Relaxed surfaces of TaGa (P4/mmm)

Miller indices refer to the conventional cell with roughly a = 2.8 Å, c = 4.1 Å. A slab's termination, or an adsorbate's site, needn't be the most stable one. Unless it was free, the lattice is the bulk crystal's, which may come from another functional.

A (105) slab (15 Ga and 15 Ta atoms), relaxed in r2SCAN+rVV10:
30
Lattice="2.8153 0 0 0 14.6534 0 0 0 25.8513" pbc="T T F"
Ga 1.408 13.86 7.637
Ta 0 6.689 8.161
Ta 0 3.911 8.304
Ga 1.408 11.484 8.362
Ga 1.408 8.944 8.638
Ta 0 1.171 8.876
Ga 1.408 5.512 10.076
Ta 0 13.177 10.177
Ga 1.408 3.042 10.571
Ta 0 10.446 10.601
Ta 0 7.702 10.965
Ga 1.408 0.565 11.26
Ta 0 4.976 12.388
Ga 1.408 12.118 12.389
Ta 0 2.263 12.926
Ga 1.408 9.589 12.926
Ga 1.408 7.061 13.462
Ta 0 14.203 13.464
Ga 1.408 3.96 14.591
Ta 0 11.477 14.886
Ga 1.408 1.484 15.28
Ta 0 8.732 15.25
Ta 0 6.001 15.674
Ga 1.408 13.666 15.776
Ta 0 3.355 16.975
Ga 1.408 10.234 17.213
Ta 0 0.614 17.547
Ga 1.408 7.694 17.49
Ta 0 12.489 17.69
Ga 1.408 5.319 18.214

A (105) slab (22 Ga and 22 Ta atoms), relaxed in r2SCAN+rVV10:
44
Lattice="2.8153 0 0 0 14.6534 0 0 0 31.327" pbc="T T F"
Ga 1.408 13.898 7.528
Ta 0 6.645 8.101
Ta 0 3.89 8.337
Ga 1.408 11.413 8.257
Ga 1.408 8.879 8.698
Ta 0 1.144 8.909
Ga 1.408 5.544 10.043
Ta 0 13.17 9.955
Ga 1.408 3.005 10.608
Ta 0 10.476 10.575
Ta 0 7.711 11.06
Ga 1.408 0.454 11.356
Ga 1.408 12.319 12.187
Ta 0 4.984 12.313
Ga 1.408 9.547 12.874
Ta 0 2.279 12.976
Ga 1.408 6.997 13.627
Ta 0 14.229 13.709
Ta 0 11.494 14.45
Ga 1.408 4.144 14.571
Ga 1.408 1.481 15.304
Ta 0 8.808 15.315
Ta 0 6.093 16.012
Ga 1.408 13.42 16.023
Ga 1.408 10.757 16.756
Ta 0 3.407 16.877
Ta 0 0.672 17.618
Ga 1.408 7.904 17.7
Ta 0 12.622 18.351
Ga 1.408 5.354 18.453
Ta 0 9.917 19.014
Ga 1.408 2.582 19.14
Ga 1.408 14.447 19.971
Ta 0 7.19 20.267
Ga 1.408 11.896 20.719
Ta 0 4.425 20.752
Ga 1.408 9.357 21.284
Ta 0 1.731 21.372
Ta 0 13.757 22.418
Ga 1.408 6.022 22.629
Ta 0 11.011 22.99
Ga 1.408 3.488 23.07
Ta 0 8.256 23.226
Ga 1.408 1.003 23.799
